Relaxed structures: LaPdAuGe2

The outermost plane of Au on both faces of a (100) film of LaPdAuGe2 was replaced by Cu, Ag or Cd. The film has 20 atoms in its cell. They relaxed, at the in-plane lattice that an earlier step gave it.

A (100) film of LaPdAuGe2, about 9 Å thick (on the ordered crystal's own axes), relaxed in PBEsol:
20
Lattice="4.3936 0 0 0 10.1616 0 0 0 19.5902" pbc="T T F"
Ge 0 1.303 6.375
Ge 2.197 5.136 6.41
Pd 0 3.811 6.496
Au 2.197 10.135 6.572
La 0 7.549 6.688
La 2.197 2.559 8.614
Ge 0 5.047 8.613
Pd 2.197 6.233 8.75
Au 0 10.158 8.697
Ge 2.197 8.668 8.778
Ge 0 1.493 10.812
Pd 0 3.929 10.84
Au 2.197 0.004 10.893
Ge 2.197 5.114 10.977
La 0 7.603 10.977
La 2.197 2.612 12.902
Au 0 0.026 13.018
Pd 2.197 6.351 13.094
Ge 0 5.026 13.18
Ge 2.197 8.858 13.215

A (100) film of LaPdAuGe2, about 9 Å thick (on the ordered crystal's own axes), relaxed in r2SCAN:
20
Lattice="4.3936 0 0 0 10.1616 0 0 0 19.5902" pbc="T T F"
Au 2.197 10.069 6.23
Ge 0 1.159 6.396
Ge 2.197 5.094 6.384
Pd 0 3.717 6.477
La 0 7.529 6.57
La 2.197 2.523 8.594
Ge 0 5.024 8.586
Ge 2.197 8.711 8.603
Pd 2.197 6.235 8.732
Au 0 0 8.784
Au 2.197 0 10.807
Pd 0 3.926 10.859
Ge 0 1.45 10.987
Ge 2.197 5.138 11.004
La 0 7.638 10.996
La 2.197 2.632 13.02
Pd 2.197 6.445 13.113
Ge 0 5.068 13.206
Ge 2.197 9.003 13.194
Au 0 0.092 13.36

A (100) film of LaPdAuGe2, about 9 Å thick (on the ordered crystal's own axes), with Cu for the outermost Au, relaxed in PBEsol:
20
Lattice="4.3936 0 0 0 10.1616 0 0 0 19.8386" pbc="T T F"
Ge 2.197 5.165 6.523
Ge 0 1.312 6.589
Pd 0 3.84 6.643
La 0 7.545 6.826
Cu 2.197 0.124 6.953
La 2.197 2.591 8.745
Ge 0 5.076 8.746
Au 0 0.005 8.82
Ge 2.197 8.696 8.828
Pd 2.197 6.247 8.883
Ge 0 1.466 11.011
Pd 0 3.914 10.955
Au 2.197 10.156 11.019
Ge 2.197 5.086 11.092
La 0 7.57 11.094
Cu 0 10.037 12.885
La 2.197 2.617 13.012
Pd 2.197 6.322 13.195
Ge 2.197 8.849 13.25
Ge 0 4.997 13.315

A (100) film of LaPdAuGe2, about 9 Å thick (on the ordered crystal's own axes), with Cu for the outermost Au, relaxed in r2SCAN:
20
Lattice="4.3936 0 0 0 10.1616 0 0 0 19.8386" pbc="T T F"
Ge 0 1.179 6.523
Ge 2.197 5.142 6.49
Pd 0 3.766 6.6
La 0 7.57 6.738
Cu 2.197 0.055 6.843
La 2.197 2.569 8.709
Ge 0 5.05 8.694
Ge 2.197 8.686 8.769
Au 0 0.015 8.858
Pd 2.197 6.222 8.877
Pd 0 3.94 10.962
Au 2.197 10.147 10.98
Ge 0 1.476 11.069
Ge 2.197 5.111 11.145
La 0 7.593 11.129
Cu 0 10.107 12.996
La 2.197 2.591 13.101
Pd 2.197 6.396 13.239
Ge 0 5.02 13.348
Ge 2.197 8.983 13.316

A (100) film of LaPdAuGe2, about 9 Å thick (on the ordered crystal's own axes), with Ag for the outermost Au, relaxed in PBEsol:
20
Lattice="4.3936 0 0 0 10.1616 0 0 0 19.8386" pbc="T T F"
Ge 0 1.446 6.491
Ge 2.197 5.182 6.504
Pd 0 3.909 6.648
Ag 2.197 0.057 6.688
La 0 7.493 6.83
Au 0 0.007 8.712
La 2.197 2.571 8.756
Ge 0 5.068 8.786
Pd 2.197 6.27 8.864
Ge 2.197 8.717 8.934
Ge 0 1.444 10.904
Pd 0 3.892 10.974
Ge 2.197 5.094 11.052
La 0 7.591 11.083
Au 2.197 10.155 11.126
La 2.197 2.669 13.008
Pd 2.197 6.253 13.191
Ag 0 10.105 13.151
Ge 0 4.979 13.335
Ge 2.197 8.715 13.347

A (100) film of LaPdAuGe2, about 9 Å thick (on the ordered crystal's own axes), with Ag for the outermost Au, relaxed in r2SCAN:
20
Lattice="4.3936 0 0 0 10.1616 0 0 0 19.8386" pbc="T T F"
Ge 0 1.425 6.429
Ge 2.197 5.19 6.458
Ag 2.197 0.04 6.586
Pd 0 3.897 6.609
La 0 7.495 6.76
Au 0 0.022 8.697
La 2.197 2.552 8.739
Ge 0 5.057 8.758
Pd 2.197 6.256 8.856
Ge 2.197 8.718 8.904
Ge 0 1.443 10.934
Pd 0 3.906 10.983
Ge 2.197 5.105 11.081
La 0 7.61 11.099
Au 2.197 10.14 11.142
La 2.197 2.667 13.079
Pd 2.197 6.265 13.23
Ag 0 10.121 13.253
Ge 0 4.971 13.381
Ge 2.197 8.737 13.41

A (100) film of LaPdAuGe2, about 9 Å thick (on the ordered crystal's own axes), with Cd for the outermost Au, relaxed in PBEsol:
20
Lattice="4.3936 0 0 0 10.1616 0 0 0 19.8386" pbc="T T F"
Cd 2.197 10.135 6.175
Ge 2.197 5.143 6.513
Pd 0 3.894 6.625
Ge 0 1.414 6.684
La 0 7.478 6.783
Ge 2.197 8.72 8.744
La 2.197 2.537 8.773
Ge 0 5.052 8.776
Au 0 0.013 8.887
Pd 2.197 6.251 8.862
Pd 0 3.911 10.977
Au 2.197 10.149 10.952
Ge 0 1.442 11.094
Ge 2.197 5.109 11.062
La 0 7.625 11.066
La 2.197 2.684 13.056
Pd 2.197 6.268 13.214
Ge 2.197 8.748 13.154
Ge 0 5.018 13.326
Cd 0 0.026 13.664

A (100) film of LaPdAuGe2, about 9 Å thick (on the ordered crystal's own axes), with Cd for the outermost Au, relaxed in r2SCAN:
20
Lattice="4.3936 0 0 0 10.1616 0 0 0 19.8386" pbc="T T F"
Cd 2.197 10.155 6.049
Ge 2.197 5.15 6.479
Ge 0 1.398 6.642
Pd 0 3.895 6.579
La 0 7.501 6.726
La 2.197 2.525 8.745
Ge 0 5.047 8.749
Ge 2.197 8.721 8.736
Au 0 0.019 8.866
Pd 2.197 6.241 8.859
Pd 0 3.92 10.98
Au 2.197 10.143 10.973
Ge 0 1.44 11.103
Ge 2.197 5.114 11.09
La 0 7.637 11.093
La 2.197 2.66 13.113
Ge 2.197 8.764 13.196
Pd 2.197 6.267 13.26
Ge 0 5.012 13.36
Cd 0 0.006 13.79
